Relaxed crystal structures

AgCuZnSnSe4 (I-4), relaxed in HSE06+D3:
{"group": "I-4", "cell": {"a": 5.768, "c": 11.447}, "sites": [["Ag", "2a", 0, 0, 0], ["Cu", "2c", 0, 0.5, 0.25], ["Zn", "2b", 0, 0, 0.5], ["Sn", "2d", 0, 0.5, 0.75], ["Se", "8g", 0.2293, 0.2472, 0.3724]]}

AgCuZnSnTe4 (I-4), relaxed in HSE06+D3:
{"group": "I-4", "cell": {"a": 6.12, "c": 12.369}, "sites": [["Ag", "2a", 0, 0, 0], ["Cu", "2b", 0, 0, 0.5], ["Zn", "2c", 0, 0.5, 0.25], ["Sn", "2d", 0, 0.5, 0.75], ["Te", "8g", 0.2292, 0.246, 0.3793]]}

AgCuHgSiSe4 (I-4), relaxed in HSE06+D3:
{"group": "I-4", "cell": {"a": 5.75, "c": 11.204}, "sites": [["Ag", "2a", 0, 0, 0], ["Cu", "2b", 0, 0, 0.5], ["Hg", "2c", 0, 0.5, 0.25], ["Si", "2d", 0, 0.5, 0.75], ["Se", "8g", 0.2064, 0.264, 0.6265]]}

AgCuCdSiSe4 (I-4), relaxed in HSE06+D3:
{"group": "I-4", "cell": {"a": 5.744, "c": 11.194}, "sites": [["Ag", "2a", 0, 0, 0], ["Cu", "2b", 0, 0, 0.5], ["Cd", "2c", 0, 0.5, 0.25], ["Si", "2d", 0, 0.5, 0.75], ["Se", "8g", 0.2074, 0.2631, 0.6273]]}

Ag2ZnGeS4 (I-4), relaxed in HSE06+D3:
{"group": "I-4", "cell": {"a": 5.689, "c": 10.298}, "sites": [["Ag", "2a", 0, 0, 0], ["Ag", "2c", 0, 0.5, 0.25], ["Zn", "2b", 0, 0, 0.5], ["Ge", "2d", 0, 0.5, 0.75], ["S", "8g", 0.2113, 0.2605, 0.6277]]}
